Relaxed structures from a DFT study of these cases:
- rutile TiO2 with 2 Ga for Ti and 1 O vacancy in 16 formula units; lowest arrangement found, stress-free
- anatase TiO2 with 2 Ga for Ti and 1 O vacancy in 16 formula units; lowest arrangement found, stress-free
- α-PbO2-type TiO2 with 2 Ga for Ti and 1 O vacancy in 16 formula units; lowest arrangement found, stress-free
- brookite TiO2 with 2 Ga for Ti and 1 O vacancy in 16 formula units; lowest arrangement found, stress-free

They can include metastable forms, forms that only their symmetry keeps from distorting, and reference structures, such as a clean host or a free molecule. Many lattices were held, and may come from another functional. Learned potentials proposed many of the starting structures, and made any amorphous part.

A crystal, started in the rutile structure (Ga2Ti14O31), loosely relaxed in PBEsol with the lattice free:
{"group": "Cm", "cell": {"a": 11.785, "b": 12.879, "c": 8.826, "beta": 131.81}, "sites": [["Ga", "2a", 0.1213, 0, 0.4867], ["Ga", "2a", 0.3678, 0, 0.4867], ["O", "2a", 0.0988, 0.5, 0.7116], ["O", "2a", 0.1154, 0, 0.7116], ["O", "2a", 0.1474, 0, 0.2923], ["O", "2a", 0.3415, 0, 0.6806], ["O", "2a", 0.3419, 0.5, 0.681], ["O", "2a", 0.4016, 0.5, 0.311], ["O", "2a", 0.4121, 0, 0.3111], ["O", "4b", 0.0975, 0.2482, 0.1924], ["O", "4b", 0.1246, 0.3514, 0.4951], ["O", "4b", 0.1249, 0.1541, 0.4965], ["O", "4b", 0.1256, 0.4033, 0.0092], ["O", "4b", 0.1275, 0.0968, 0.9986], ["O", "4b", 0.1525, 0.25, 0.8031], ["O", "4b", 0.3479, 0.2501, 0.1929], ["O", "4b", 0.3733, 0.4032, 0.9983], ["O", "4b", 0.3738, 0.3514, 0.4949], ["O", "4b", 0.3742, 0.1542, 0.4964], ["O", "4b", 0.3855, 0.0968, 0.0089], ["O", "4b", 0.4024, 0.2508, 0.803], ["Ti", "2a", 0.0084, 0, 0.015], ["Ti", "2a", 0.1339, 0.5, 0.5482], ["Ti", "2a", 0.2608, 0.5, 0.0299], ["Ti", "2a", 0.2708, 0, 0.0299], ["Ti", "2a", 0.4171, 0.5, 0.5485], ["Ti", "2a", 0.4746, 0, 0.9475], ["Ti", "4b", 0.1166, 0.248, 0.9923], ["Ti", "4b", 0.2429, 0.2483, 0.4884], ["Ti", "4b", 0.3673, 0.2519, 0.993], ["Ti", "4b", 0.4929, 0.2502, 0.4886]]}

A crystal, started in the rutile structure (Ga2Ti14O31), loosely relaxed in PBEsol with the lattice free:
{"group": "Cm", "cell": {"a": 11.807, "b": 12.869, "c": 8.807, "beta": 131.93}, "sites": [["Ga", "2a", 0.4095, 0, 0.0439], ["Ga", "2a", 0.4826, 0.5, 0.4627], ["O", "2a", 0.0938, 0, 0.2076], ["O", "2a", 0.1219, 0.5, 0.2155], ["O", "2a", 0.1474, 0.5, 0.7984], ["O", "2a", 0.3416, 0.5, 0.1799], ["O", "2a", 0.3427, 0, 0.1876], ["O", "2a", 0.4063, 0, 0.8153], ["O", "2a", 0.4119, 0.5, 0.8166], ["O", "4b", 0.0983, 0.2527, 0.6951], ["O", "4b", 0.1245, 0.3467, 0.9983], ["O", "4b", 0.1247, 0.1487, 0.9962], ["O", "4b", 0.1269, 0.4032, 0.5004], ["O", "4b", 0.1296, 0.0975, 0.513], ["O", "4b", 0.153, 0.2504, 0.3043], ["O", "4b", 0.3485, 0.2497, 0.6956], ["O", "4b", 0.3727, 0.149, 0.9967], ["O", "4b", 0.3733, 0.3465, 0.9961], ["O", "4b", 0.3741, 0.0968, 0.4994], ["O", "4b", 0.388, 0.4026, 0.5165], ["O", "4b", 0.403, 0.2512, 0.3048], ["Ti", "2a", 0.1267, 0.5, 0.0027], ["Ti", "2a", 0.1285, 0, 0.0438], ["Ti", "2a", 0.2545, 0.5, 0.5128], ["Ti", "2a", 0.2672, 0, 0.5321], ["Ti", "2a", 0.3575, 0.5, 0.9783], ["Ti", "2a", 0.4925, 0, 0.4883], ["Ti", "4b", 0.1188, 0.2447, 0.4894], ["Ti", "4b", 0.2417, 0.247, 0.9847], ["Ti", "4b", 0.3712, 0.2564, 0.4929], ["Ti", "4b", 0.491, 0.248, 0.9855]]}

A crystal, started in the rutile structure (Ga2Ti14O31), loosely relaxed in PBEsol with the lattice free:
{"group": "Cm", "cell": {"a": 11.798, "b": 12.878, "c": 8.802, "beta": 132.07}, "sites": [["Ga", "2a", 0.2161, 0, 0.4584], ["Ga", "2a", 0.4919, 0, 0.4586], ["O", "2a", 0.0037, 0, 0.288], ["O", "2a", 0.0336, 0.5, 0.2878], ["O", "2a", 0.2176, 0.5, 0.6909], ["O", "2a", 0.2224, 0, 0.6905], ["O", "2a", 0.2798, 0, 0.3103], ["O", "2a", 0.2831, 0.5, 0.3168], ["O", "2a", 0.4752, 0.5, 0.7012], ["O", "4b", 0.0005, 0.3512, 0.5043], ["O", "4b", 0.0013, 0.1534, 0.5039], ["O", "4b", 0.028, 0.2467, 0.8063], ["O", "4b", 0.2232, 0.2506, 0.1968], ["O", "4b", 0.2371, 0.4028, 0.9859], ["O", "4b", 0.2514, 0.3467, 0.5038], ["O", "4b", 0.2521, 0.0969, 0.0023], ["O", "4b", 0.2526, 0.1492, 0.5044], ["O", "4b", 0.2781, 0.2498, 0.8064], ["O", "4b", 0.4732, 0.2502, 0.1968], ["O", "4b", 0.4984, 0.097, 0.9855], ["O", "4b", 0.4998, 0.4031, 0.0022], ["Ti", "2a", 0.0126, 0, 0.5215], ["Ti", "2a", 0.1332, 0, 0.0155], ["Ti", "2a", 0.1487, 0.5, 0.0468], ["Ti", "2a", 0.2586, 0.5, 0.5218], ["Ti", "2a", 0.3691, 0.5, 0.9932], ["Ti", "2a", 0.3752, 0, 0.9937], ["Ti", "4b", 0.0066, 0.2501, 0.0018], ["Ti", "4b", 0.132, 0.2491, 0.5044], ["Ti", "4b", 0.256, 0.2503, 0.0016], ["Ti", "4b", 0.3818, 0.2459, 0.5042]]}

A crystal, started in the rutile structure (Ga2Ti14O31), loosely relaxed in PBEsol with the lattice free:
{"group": "Cm", "cell": {"a": 11.819, "b": 12.859, "c": 8.816, "beta": 131.91}, "sites": [["Ga", "2a", 0.0025, 0.5, 0.5055], ["Ga", "2a", 0.086, 0.5, 0.9455], ["O", "2a", 0.0858, 0, 0.1817], ["O", "2a", 0.0949, 0.5, 0.1824], ["O", "2a", 0.1568, 0, 0.8168], ["O", "2a", 0.1574, 0.5, 0.8105], ["O", "2a", 0.351, 0, 0.1988], ["O", "2a", 0.3761, 0, 0.7845], ["O", "2a", 0.4066, 0.5, 0.7912], ["O", "4b", 0.0972, 0.2509, 0.6951], ["O", "4b", 0.1099, 0.0967, 0.484], ["O", "4b", 0.1267, 0.1531, 0.0031], ["O", "4b", 0.127, 0.351, 0.0029], ["O", "4b", 0.1288, 0.4027, 0.5002], ["O", "4b", 0.1519, 0.2501, 0.3043], ["O", "4b", 0.347, 0.2497, 0.6957], ["O", "4b", 0.3703, 0.0971, 0.4989], ["O", "4b", 0.3723, 0.4032, 0.4868], ["O", "4b", 0.3755, 0.1531, 0.0021], ["O", "4b", 0.3763, 0.3513, 0.0046], ["O", "4b", 0.402, 0.2471, 0.3052], ["Ti", "2a", 0.0208, 0, 0.5455], ["Ti", "2a", 0.142, 0, 0.0285], ["Ti", "2a", 0.2333, 0, 0.4875], ["Ti", "2a", 0.2425, 0.5, 0.4694], ["Ti", "2a", 0.3646, 0.5, 0.9475], ["Ti", "2a", 0.3828, 0, 0.0112], ["Ti", "4b", 0.0096, 0.2518, 0.0171], ["Ti", "4b", 0.1303, 0.2571, 0.5103], ["Ti", "4b", 0.2585, 0.2536, 0.017], ["Ti", "4b", 0.3811, 0.2422, 0.5113]]}

A crystal, started in the rutile structure (Ga2Ti14O31), relaxed in PBEsol with the lattice free:
{"group": "Cm", "cell": {"a": 11.798, "b": 12.883, "c": 8.801, "beta": 131.86}, "sites": [["Ga", "2a", 0.0929, 0.5, 0.9596], ["Ga", "2a", 0.3798, 0, 0.0092], ["O", "2a", 0.0885, 0, 0.1876], ["O", "2a", 0.0991, 0.5, 0.189], ["O", "2a", 0.1574, 0.5, 0.8133], ["O", "2a", 0.1576, 0, 0.8203], ["O", "2a", 0.3552, 0, 0.209], ["O", "2a", 0.3823, 0, 0.788], ["O", "2a", 0.4096, 0.5, 0.7975], ["O", "4b", 0.0991, 0.25, 0.6987], ["O", "4b", 0.114, 0.0968, 0.4905], ["O", "4b", 0.1282, 0.3504, 0.0057], ["O", "4b", 0.1283, 0.4032, 0.5034], ["O", "4b", 0.1289, 0.1528, 0.0074], ["O", "4b", 0.1539, 0.2498, 0.3083], ["O", "4b", 0.3491, 0.2502, 0.6984], ["O", "4b", 0.3744, 0.4032, 0.4905], ["O", "4b", 0.3748, 0.0969, 0.5025], ["O", "4b", 0.3761, 0.3516, 0.0062], ["O", "4b", 0.3774, 0.1543, 0.0041], ["O", "4b", 0.4044, 0.2477, 0.3086], ["Ti", "2a", 0.0054, 0.5, 0.508], ["Ti", "2a", 0.0242, 0, 0.5519], ["Ti", "2a", 0.1452, 0, 0.0361], ["Ti", "2a", 0.2371, 0.5, 0.4662], ["Ti", "2a", 0.2482, 0, 0.505], ["Ti", "2a", 0.3701, 0.5, 0.9561], ["Ti", "4b", 0.0092, 0.2537, 0.0085], ["Ti", "4b", 0.1332, 0.2502, 0.5043], ["Ti", "4b", 0.2596, 0.2509, 0.0093], ["Ti", "4b", 0.3851, 0.2486, 0.5072]]}

A crystal, started in the rutile structure (Ga2Ti14O31), relaxed in r2SCAN+rVV10 with the lattice free:
{"group": "Cm", "cell": {"a": 11.831, "b": 12.86, "c": 8.8, "beta": 132.06}, "sites": [["Ga", "2a", 0.0939, 0.5, 0.9605], ["Ga", "2a", 0.3803, 0, 0.0088], ["O", "2a", 0.0911, 0, 0.1889], ["O", "2a", 0.099, 0.5, 0.1891], ["O", "2a", 0.1583, 0.5, 0.8143], ["O", "2a", 0.1587, 0, 0.8196], ["O", "2a", 0.3559, 0, 0.2087], ["O", "2a", 0.3835, 0, 0.7885], ["O", "2a", 0.4095, 0.5, 0.7974], ["O", "4b", 0.0997, 0.2498, 0.6987], ["O", "4b", 0.114, 0.0968, 0.4894], ["O", "4b", 0.1292, 0.4031, 0.504], ["O", "4b", 0.1293, 0.3507, 0.0062], ["O", "4b", 0.1295, 0.1528, 0.0069], ["O", "4b", 0.155, 0.2498, 0.3089], ["O", "4b", 0.3497, 0.2501, 0.6987], ["O", "4b", 0.3747, 0.4031, 0.4897], ["O", "4b", 0.3759, 0.097, 0.5032], ["O", "4b", 0.3777, 0.3515, 0.0074], ["O", "4b", 0.378, 0.154, 0.0042], ["O", "4b", 0.4052, 0.2471, 0.309], ["Ti", "2a", 0.0051, 0.5, 0.5075], ["Ti", "2a", 0.0241, 0, 0.5508], ["Ti", "2a", 0.1453, 0, 0.0347], ["Ti", "2a", 0.2375, 0.5, 0.4666], ["Ti", "2a", 0.2481, 0, 0.5044], ["Ti", "2a", 0.3707, 0.5, 0.9571], ["Ti", "4b", 0.007, 0.254, 0.0081], ["Ti", "4b", 0.1288, 0.2506, 0.5037], ["Ti", "4b", 0.2571, 0.2508, 0.0083], ["Ti", "4b", 0.3808, 0.2486, 0.5069]]}

A crystal, started in the rutile structure (Ga2Ti14O31), relaxed in LDA with the lattice free:
{"group": "Cm", "cell": {"a": 11.71, "b": 12.77, "c": 8.724, "beta": 131.98}, "sites": [["Ga", "2a", 0.0943, 0.5, 0.9613], ["Ga", "2a", 0.3806, 0, 0.0093], ["O", "2a", 0.0892, 0, 0.1882], ["O", "2a", 0.1001, 0.5, 0.1898], ["O", "2a", 0.1581, 0.5, 0.8142], ["O", "2a", 0.1584, 0, 0.8201], ["O", "2a", 0.3571, 0, 0.2099], ["O", "2a", 0.3831, 0, 0.7881], ["O", "2a", 0.411, 0.5, 0.7968], ["O", "4b", 0.1, 0.2498, 0.6994], ["O", "4b", 0.114, 0.097, 0.4896], ["O", "4b", 0.1293, 0.3505, 0.0061], ["O", "4b", 0.1298, 0.403, 0.5049], ["O", "4b", 0.1302, 0.1526, 0.0079], ["O", "4b", 0.155, 0.2496, 0.3089], ["O", "4b", 0.3501, 0.2503, 0.6993], ["O", "4b", 0.3749, 0.4028, 0.4899], ["O", "4b", 0.3755, 0.097, 0.5026], ["O", "4b", 0.3776, 0.3515, 0.0064], ["O", "4b", 0.3783, 0.1539, 0.0045], ["O", "4b", 0.4054, 0.2473, 0.309], ["Ti", "2a", 0.0056, 0.5, 0.5085], ["Ti", "2a", 0.0239, 0, 0.5504], ["Ti", "2a", 0.146, 0, 0.0356], ["Ti", "2a", 0.2381, 0.5, 0.4685], ["Ti", "2a", 0.2482, 0, 0.5038], ["Ti", "2a", 0.3706, 0.5, 0.9559], ["Ti", "4b", 0.0057, 0.2535, 0.0069], ["Ti", "4b", 0.1284, 0.2502, 0.5037], ["Ti", "4b", 0.2558, 0.251, 0.0071], ["Ti", "4b", 0.3797, 0.249, 0.5056]]}

A crystal, started in the columbite structure (2 Ga, 31 O and 14 Ti atoms), loosely relaxed in PBEsol with the lattice free:
47
Lattice="4.5087 5.4651 -0.0025 4.5665 -5.513 -0.0278 0.0326 -0.0226 -9.7927" pbc="T T T"
O 3.413 -3.409 -9.533
O 3.566 -0.678 -9.42
O 3.361 2.062 -9.388
O 8.199 -0.743 -9.319
Ti 2.533 -2.088 -8.751
Ga 4.546 -4.567 -8.612
Ti 4.57 0.902 -8.591
Ti 6.882 -1.859 -8.547
O 5.847 -3.475 -7.751
O 5.631 -0.682 -7.757
O 5.806 2.104 -7.793
O 3.341 -2.099 -7.018
O 3.502 0.594 -6.991
O 8.109 0.572 -6.957
O 3.312 3.337 -6.927
Ti 2.28 1.766 -6.161
Ti 4.606 -0.975 -6.147
Ti 6.835 1.757 -6.15
Ga 4.352 4.549 -5.921
O 5.785 3.392 -5.363
O 5.782 -2.126 -5.295
O 1.048 0.622 -5.275
O 5.585 0.635 -5.341
O 3.334 -3.388 -4.535
O 3.53 -0.649 -4.536
O 3.298 2.096 -4.481
O 7.979 -0.649 -4.378
Ti 2.223 -1.768 -3.76
Ti 4.576 -4.519 -3.695
Ti 4.463 0.909 -3.719
Ti 6.789 -1.843 -3.644
O 5.75 2.081 -2.922
O 5.793 -3.43 -2.822
O 5.586 -0.669 -2.846
O 1.061 -0.64 -2.831
O 3.317 -2.107 -2.103
O 3.512 0.642 -2.064
O 8.066 0.604 -2.05
O 3.301 3.39 -2.005
Ti 6.754 1.728 -1.394
Ti 4.563 -1.014 -1.257
Ti 2.274 1.746 -1.171
Ti 4.541 4.51 -1.217
O 5.806 -2.122 -0.4
O 5.604 0.633 -0.42
O 5.78 3.353 -0.422
O 1.095 0.616 -0.321

A crystal, started in the columbite structure (2 Ga, 31 O and 14 Ti atoms), loosely relaxed in PBEsol with the lattice free:
47
Lattice="4.5735 5.5258 -0.0242 4.5056 -5.4695 -0.0082 0.0351 0.0143 -9.7846" pbc="T T T"
O 3.313 -3.391 -9.448
O 3.533 -0.613 -9.42
O 8.069 -0.608 -9.426
O 3.351 2.114 -9.368
Ti 2.266 -1.734 -8.649
Ti 4.51 -4.495 -8.528
Ti 6.87 -1.702 -8.499
Ti 4.636 1.021 -8.543
O 5.832 2.152 -7.783
O 5.8 -3.361 -7.726
O 1.061 -0.634 -7.747
O 5.647 -0.577 -7.713
O 3.366 -2.07 -7.127
O 8.087 0.668 -6.991
O 3.643 0.713 -6.855
O 3.381 3.407 -6.931
Ga 7.048 2.093 -6.271
Ga 4.482 -0.97 -6.191
Ti 2.301 1.808 -6.112
Ti 4.587 4.594 -6.13
O 5.804 -2.026 -5.295
O 1.08 0.649 -5.279
O 5.826 3.39 -5.341
O 3.286 -3.406 -4.521
O 3.573 -0.589 -4.497
O 8.025 -0.589 -4.542
O 3.333 2.112 -4.47
Ti 4.524 -4.503 -3.682
Ti 2.292 -1.757 -3.704
Ti 6.781 -1.744 -3.721
Ti 4.382 0.968 -3.448
O 1.04 -0.672 -2.871
O 5.554 -0.58 -2.874
O 5.777 2.099 -2.909
O 5.737 -3.36 -2.828
O 3.307 -2.087 -2.086
O 8.051 0.683 -2.097
O 3.321 3.408 -2.054
O 3.445 0.662 -1.978
Ti 6.784 1.801 -1.272
Ti 4.514 4.557 -1.278
Ti 4.513 -0.973 -1.201
Ti 2.166 1.864 -1.119
O 5.783 3.406 -0.478
O 5.751 -2.068 -0.367
O 1.032 0.644 -0.389
O 5.582 0.657 -0.418

A crystal, started in the columbite structure (2 Ga, 31 O and 14 Ti atoms), loosely relaxed in PBEsol with the lattice free:
47
Lattice="4.5155 5.4673 -0.0071 4.5682 -5.5109 -0.0248 0.0344 -0.0158 -9.7938" pbc="T T T"
O 3.358 -3.465 -9.361
O 3.542 -0.705 -9.372
O 8.108 -0.674 -9.418
O 3.359 2.069 -9.401
Ti 4.785 -4.605 -8.844
Ti 2.289 -1.836 -8.555
Ti 6.87 -1.834 -8.57
Ti 4.511 0.926 -8.591
O 5.81 -3.449 -7.799
O 1.007 -0.651 -7.757
O 5.638 -0.692 -7.729
O 5.803 2.021 -7.704
O 3.496 0.601 -6.963
O 3.29 3.382 -6.97
O 3.323 -2.185 -6.924
Ti 4.575 -0.978 -6.148
Ti 2.279 1.768 -6.143
Ga 4.583 4.481 -6.092
Ti 6.587 1.994 -5.951
O 0.933 0.66 -5.397
O 5.771 -2.148 -5.34
O 5.565 0.593 -5.306
O 5.719 3.33 -5.171
O 8.003 -0.674 -4.604
O 3.311 -3.401 -4.494
O 3.494 -0.689 -4.515
O 3.29 2.059 -4.532
Ti 6.81 -1.788 -3.768
Ti 4.576 -4.546 -3.693
Ti 4.493 0.926 -3.624
Ti 2.36 -1.779 -3.538
O 5.789 -3.438 -2.939
O 1.038 -0.65 -2.856
O 5.585 -0.696 -2.861
O 5.786 2.054 -2.814
O 3.529 0.583 -2.084
O 8.044 0.58 -2.082
O 3.322 3.375 -2.122
O 3.343 -2.149 -1.999
Ga 2.329 1.877 -1.299
Ti 4.527 4.456 -1.27
Ti 4.608 -0.952 -1.201
Ti 6.836 1.713 -1.218
O 1.102 0.619 -0.482
O 5.792 -2.136 -0.426
O 5.58 0.601 -0.381
O 5.763 3.35 -0.389

A crystal, started in the columbite structure (2 Ga, 31 O and 14 Ti atoms), loosely relaxed in PBEsol with the lattice free:
47
Lattice="4.4979 5.4667 -0.0041 4.5788 -5.5336 -0.0342 0.0414 -0.027 -9.7948" pbc="T T T"
O 8.099 -0.713 -9.46
O 3.392 2.031 -9.549
O 3.394 -3.434 -9.407
O 3.681 -0.741 -9.326
Ga 7.041 -2.106 -8.718
Ti 4.483 0.957 -8.669
Ti 4.618 -4.604 -8.59
Ti 2.308 -1.841 -8.585
O 5.832 -3.407 -7.832
O 5.813 1.991 -7.778
O 1.102 -0.666 -7.749
O 3.658 0.518 -7.025
O 8.021 0.562 -7.016
O 3.324 3.382 -6.987
O 3.335 -2.145 -6.934
Ti 6.821 1.716 -6.153
Ga 2.291 1.863 -6.166
Ti 4.567 4.501 -6.138
Ti 4.361 -0.961 -5.916
O 5.776 -2.072 -5.36
O 1.033 0.64 -5.328
O 5.557 0.589 -5.314
O 5.746 3.334 -5.288
O 8.064 -0.704 -4.562
O 3.335 -3.423 -4.523
O 3.299 2.078 -4.506
O 3.439 -0.656 -4.431
Ti 4.578 -4.608 -3.827
Ti 6.788 -1.805 -3.749
Ti 4.489 0.982 -3.677
Ti 2.172 -1.879 -3.581
O 5.777 -3.424 -2.94
O 5.591 -0.683 -2.869
O 1.045 -0.652 -2.844
O 5.756 2.058 -2.815
O 3.505 0.619 -2.064
O 8.046 0.597 -2.096
O 3.278 3.382 -2.097
O 3.327 -2.125 -2.04
Ti 2.195 1.744 -1.373
Ti 4.627 -1.013 -1.229
Ti 6.886 1.701 -1.214
Ti 4.464 4.511 -1.197
O 5.818 -2.155 -0.46
O 5.619 0.571 -0.363
O 1.044 0.656 -0.409
O 5.763 3.381 -0.385

A crystal, started in the columbite structure (2 Ga, 31 O and 14 Ti atoms), loosely relaxed in PBEsol with the lattice free:
47
Lattice="4.5146 5.4701 -0.0118 4.5699 -5.5159 -0.0197 0.0341 -0.0071 -9.7921" pbc="T T T"
O 3.332 -3.345 -9.422
O 3.541 -0.609 -9.422
O 3.319 2.131 -9.389
O 7.987 -0.655 -9.324
Ti 2.298 -1.755 -8.606
Ti 4.496 0.961 -8.622
Ga 4.577 -4.555 -8.545
Ti 6.71 -1.901 -8.469
O 5.764 2.114 -7.806
O 5.815 -3.379 -7.697
O 1.075 -0.62 -7.715
O 5.593 -0.628 -7.734
O 3.332 -2.075 -6.98
O 3.525 0.672 -6.952
O 8.064 0.625 -6.916
O 3.304 3.418 -6.904
Ti 6.78 1.736 -6.28
Ti 4.564 -0.949 -6.121
Ti 2.285 1.763 -6.072
Ti 4.563 4.539 -6.123
O 5.814 -2.078 -5.276
O 5.607 0.665 -5.301
O 5.793 3.396 -5.308
O 1.109 0.644 -5.211
O 3.389 -3.358 -4.618
O 3.539 -0.622 -4.508
O 3.335 2.13 -4.481
O 8.178 -0.679 -4.416
Ti 2.5 -2.042 -3.84
Ga 4.533 -4.511 -3.71
Ti 6.842 -1.796 -3.674
Ti 4.546 0.984 -3.666
O 5.782 2.177 -2.888
O 5.824 -3.408 -2.847
O 5.613 -0.622 -2.847
O 3.311 -2.038 -2.102
O 3.48 0.665 -2.084
O 8.108 0.624 -2.044
O 3.303 3.442 -2.021
Ti 4.589 -0.916 -1.24
Ti 2.214 1.796 -1.239
Ti 6.868 1.814 -1.214
Ti 4.325 4.573 -0.971
O 5.757 -2.091 -0.389
O 1.031 0.646 -0.431
O 5.564 0.682 -0.436
O 5.751 3.445 -0.449

A crystal, started in the columbite structure (2 Ga, 31 O and 14 Ti atoms), relaxed in PBEsol with the lattice free:
47
Lattice="4.5738 5.526 0.0299 4.4971 -5.4624 0.0135 -0.0467 -0.0146 -9.7875" pbc="T T T"
O 3.237 -3.361 -9.401
O 3.468 -0.615 -9.358
O 7.995 -0.568 -9.383
O 3.366 2.161 -9.227
Ti 4.535 -4.474 -8.618
Ti 2.297 -1.811 -8.592
Ti 6.778 -1.711 -8.53
Ti 4.577 0.984 -8.478
O 1.024 -0.628 -7.796
O 5.705 -3.346 -7.707
O 5.543 -0.616 -7.668
O 5.762 2.153 -7.685
O 3.268 -2.056 -6.943
O 3.478 0.681 -6.872
O 8.025 0.707 -6.934
O 3.285 3.423 -6.909
Ti 4.592 4.54 -6.241
Ti 4.466 -0.927 -6.063
Ti 2.187 1.79 -6.082
Ti 6.81 1.81 -6.058
O 0.997 0.652 -5.307
O 5.758 3.457 -5.263
O 5.693 -2.081 -5.192
O 5.539 0.698 -5.233
O 7.951 -0.607 -4.588
O 3.242 -3.342 -4.511
O 3.459 -0.608 -4.464
O 3.158 2.091 -4.354
Ga 4.315 -4.727 -3.776
Ti 2.251 -1.799 -3.681
Ti 6.866 -1.679 -3.705
Ti 4.498 0.976 -3.597
O 1.009 -0.591 -2.875
O 5.542 -0.665 -2.817
O 5.745 2.143 -2.803
O 3.316 -2.091 -2.066
O 3.266 3.39 -2.051
O 3.508 0.645 -2.006
O 8.039 0.737 -2.046
Ti 4.51 -0.934 -1.209
Ti 6.797 1.833 -1.21
Ti 4.586 4.594 -1.204
Ga 2.465 1.852 -1.003
O 5.772 -2.07 -0.364
O 1.042 0.685 -0.441
O 5.808 3.471 -0.394
O 5.604 0.695 -0.35

A crystal, started in the columbite structure (2 Ga, 31 O and 14 Ti atoms), loosely relaxed in r2SCAN+rVV10 with the lattice free:
47
Lattice="4.5656 5.5219 0.0294 4.4952 -5.4634 0.0134 -0.0462 -0.0142 -9.7948" pbc="T T T"
O 3.24 -3.358 -9.41
O 3.461 -0.614 -9.367
O 7.986 -0.57 -9.392
O 3.361 2.161 -9.247
Ti 4.529 -4.474 -8.624
Ti 2.291 -1.809 -8.593
Ti 6.772 -1.716 -8.537
Ti 4.566 0.986 -8.487
O 1.026 -0.625 -7.795
O 5.698 -3.344 -7.711
O 5.542 -0.614 -7.676
O 5.752 2.154 -7.691
O 3.269 -2.062 -6.948
O 3.47 0.676 -6.883
O 8.012 0.699 -6.943
O 3.283 3.418 -6.915
Ti 4.585 4.538 -6.238
Ti 4.468 -0.929 -6.069
Ti 2.184 1.788 -6.086
Ti 6.802 1.804 -6.06
O 0.997 0.648 -5.307
O 5.744 3.444 -5.264
O 5.685 -2.087 -5.193
O 5.535 0.689 -5.237
O 7.944 -0.605 -4.584
O 3.247 -3.345 -4.514
O 3.452 -0.607 -4.472
O 3.156 2.092 -4.362
Ga 4.319 -4.724 -3.778
Ti 2.252 -1.797 -3.683
Ti 6.86 -1.679 -3.702
Ti 4.489 0.976 -3.595
O 1.013 -0.584 -2.88
O 5.539 -0.661 -2.817
O 5.735 2.144 -2.804
O 3.32 -2.098 -2.069
O 8.027 0.726 -2.055
O 3.261 3.383 -2.053
O 3.495 0.643 -2.011
Ti 4.508 -0.937 -1.205
Ti 6.792 1.825 -1.212
Ti 4.585 4.595 -1.206
Ga 2.457 1.85 -1.01
O 5.764 -2.08 -0.367
O 1.046 0.682 -0.441
O 5.598 0.687 -0.352
O 5.797 3.462 -0.394

A crystal, started in the columbite structure (2 Ga, 31 O and 14 Ti atoms), loosely relaxed in LDA with the lattice free:
47
Lattice="4.5285 5.464 0.0284 4.4681 -5.414 0.0119 -0.0434 -0.0146 -9.7159" pbc="T T T"
O 3.219 -3.332 -9.336
O 3.444 -0.61 -9.285
O 7.936 -0.57 -9.318
O 3.336 2.135 -9.161
Ti 4.503 -4.441 -8.559
Ti 2.272 -1.805 -8.526
Ti 6.724 -1.71 -8.466
Ti 4.534 0.957 -8.422
O 5.666 -3.316 -7.654
O 1.021 -0.618 -7.743
O 5.503 -0.616 -7.61
O 5.716 2.127 -7.633
O 3.245 -2.045 -6.891
O 7.963 0.687 -6.89
O 3.253 3.379 -6.854
O 3.451 0.666 -6.824
Ti 4.555 4.495 -6.191
Ti 4.437 -0.919 -6.016
Ti 2.175 1.776 -6.041
Ti 6.759 1.789 -6.018
O 0.988 0.639 -5.272
O 5.649 -2.073 -5.152
O 5.495 0.68 -5.198
O 5.711 3.409 -5.227
O 7.889 -0.609 -4.561
O 3.23 -3.311 -4.476
O 3.434 -0.602 -4.43
O 3.132 2.066 -4.324
Ga 4.294 -4.682 -3.751
Ti 6.81 -1.673 -3.678
Ti 2.231 -1.79 -3.648
Ti 4.456 0.95 -3.574
O 1.005 -0.578 -2.858
O 5.496 -0.663 -2.797
O 5.696 2.12 -2.787
O 3.288 -2.077 -2.047
O 3.477 0.634 -1.988
O 7.973 0.716 -2.038
O 3.231 3.348 -2.033
Ti 4.478 -0.924 -1.192
Ti 6.743 1.81 -1.206
Ti 4.541 4.546 -1.198
Ga 2.44 1.831 -1
O 5.728 -2.061 -0.362
O 1.035 0.675 -0.446
O 5.556 0.673 -0.351
O 5.754 3.423 -0.392

A crystal, started in the brookite structure (2 Ga, 31 O and 14 Ti atoms), loosely relaxed in PBEsol with the lattice free:
47
Lattice="0.0086 5.437 5.1154 0.0277 5.4672 -5.1476 -9.1749 -0.0306 0.0172" pbc="T T T"
Ti -1.175 4.926 -4.453
O -9.056 6.22 -4.225
Ga -5.957 4.683 -3.222
O -2.043 4.861 -2.775
O -2.587 7.494 -2.786
O -7.043 6.048 -2.402
O -6.699 3.199 -2.324
Ti -1.119 3.238 -1.925
O -4.643 4.821 -1.853
Ti -1.217 8.674 -1.888
Ti -3.255 5.971 -1.733
O -9.067 1.857 -1.619
O -9.092 7.306 -1.644
O -0.024 4.627 -0.972
O -4.47 1.892 -0.897
O -4.456 7.355 -0.948
Ti -5.756 8.658 -0.758
Ti -7.957 5.934 -0.734
Ti -5.813 3.155 -0.634
O -2.039 3.417 -0.269
O -2.096 8.75 -0.221
O -2.511 0.575 -0.131
O -2.431 6.038 -0.127
O -6.653 4.81 0.146
O -6.667 10.263 0.144
O -7.05 2.06 0.2
O -7.03 7.542 0.169
Ga -3.228 2.293 0.582
Ti -1.103 4.847 0.72
Ti -3.422 7.681 0.74
O -4.674 3.531 0.928
O -9.04 6.193 0.931
O -4.648 9.005 0.897
O -0.113 3.479 1.613
O -4.491 6.27 1.642
O -0.038 8.948 1.569
Ti -5.707 4.845 1.826
Ti -7.979 7.532 1.838
Ti -8.002 2.09 1.884
O -2.112 4.8 2.369
O -2.445 7.552 2.376
O -6.708 3.276 2.736
O -7.066 5.958 2.731
Ti -3.419 5.945 3.254
O -4.664 4.598 3.486
O -0.111 4.577 4.144
Ti -7.979 5.848 4.389
